Relaxed crystal structures

Y3Rh7Ge4 (C2/m), relaxed in r2SCAN:
{"group": "C2/m", "cell": {"a": 15.293, "b": 4.043, "c": 9.299, "beta": 124.92}, "sites": [["Y", "2a", 0, 0, 0], ["Y", "4i", 0.3318, 0, 0.3367], ["Rh", "2c", 0, 0, 0.5], ["Rh", "4i", 0.1623, 0, 0.4237], ["Rh", "4i", 0.3056, 0, 0.9583], ["Rh", "4i", 0.4933, 0, 0.7217], ["Ge", "4i", 0.1124, 0, 0.8357], ["Ge", "4i", 0.3338, 0, 0.7232]]}

Y2RhGa (P21/m), relaxed in r2SCAN:
{"group": "P2_1/m", "cell": {"a": 5.784, "b": 4.34, "c": 7.662, "beta": 110.59}, "sites": [["Y", "2e", 0.1823, 0.25, 0.4162], ["Y", "2e", 0.7246, 0.25, 0.9346], ["Rh", "2e", 0.1533, 0.25, 0.7867], ["Ga", "2e", 0.6281, 0.25, 0.2918]]}

Y2RhGa (Fm-3m), relaxed in r2SCAN:
{"group": "Fm-3m", "cell": {"a": 6.998}, "sites": [["Y", "8c", 0.25, 0.25, 0.25], ["Rh", "4a", 0, 0, 0], ["Ga", "4b", 0.5, 0.5, 0.5]]}

YRhIn2 (Cmcm), relaxed in r2SCAN:
{"group": "Cmcm", "cell": {"a": 4.372, "b": 10.159, "c": 7.797}, "sites": [["Y", "4c", 0, 0.0682, 0.25], ["Rh", "4c", 0, 0.7849, 0.25], ["In", "8f", 0, 0.356, 0.0509]]}

Y2Rh3Sn5 (Cmc21), relaxed in r2SCAN:
{"group": "Cmc2_1", "cell": {"a": 4.409, "b": 26.391, "c": 7.224}, "sites": [["Y", "4a", 0, 0.0244, 0], ["Y", "4a", 0, 0.3281, 0.0193], ["Rh", "4a", 0, 0.1063, 0.7446], ["Rh", "4a", 0, 0.2776, 0.5276], ["Rh", "4a", 0, 0.4494, 0.7784], ["Sn", "4a", 0, 0.0963, 0.3747], ["Sn", "4a", 0, 0.2051, 0.8131], ["Sn", "4a", 0, 0.2103, 0.2403], ["Sn", "4a", 0, 0.3801, 0.4928], ["Sn", "4a", 0, 0.4526, 0.1617]]}

Y2Rh3Sn5 (Cmc21), relaxed in PBEsol:
{"group": "Cmc2_1", "cell": {"a": 4.388, "b": 26.191, "c": 7.143}, "sites": [["Y", "4a", 0, 0.0238, 0], ["Y", "4a", 0, 0.328, 0.0198], ["Rh", "4a", 0, 0.1061, 0.7457], ["Rh", "4a", 0, 0.2773, 0.5265], ["Rh", "4a", 0, 0.4499, 0.7794], ["Sn", "4a", 0, 0.0967, 0.373], ["Sn", "4a", 0, 0.2053, 0.8108], ["Sn", "4a", 0, 0.2094, 0.2398], ["Sn", "4a", 0, 0.38, 0.4959], ["Sn", "4a", 0, 0.4524, 0.163]]}

YRhCd2 (Cmcm), relaxed in r2SCAN:
{"group": "Cmcm", "cell": {"a": 4.09, "b": 9.686, "c": 8.527}, "sites": [["Y", "4c", 0, 0.0655, 0.25], ["Rh", "4c", 0, 0.7727, 0.25], ["Cd", "8f", 0, 0.3559, 0.0488]]}
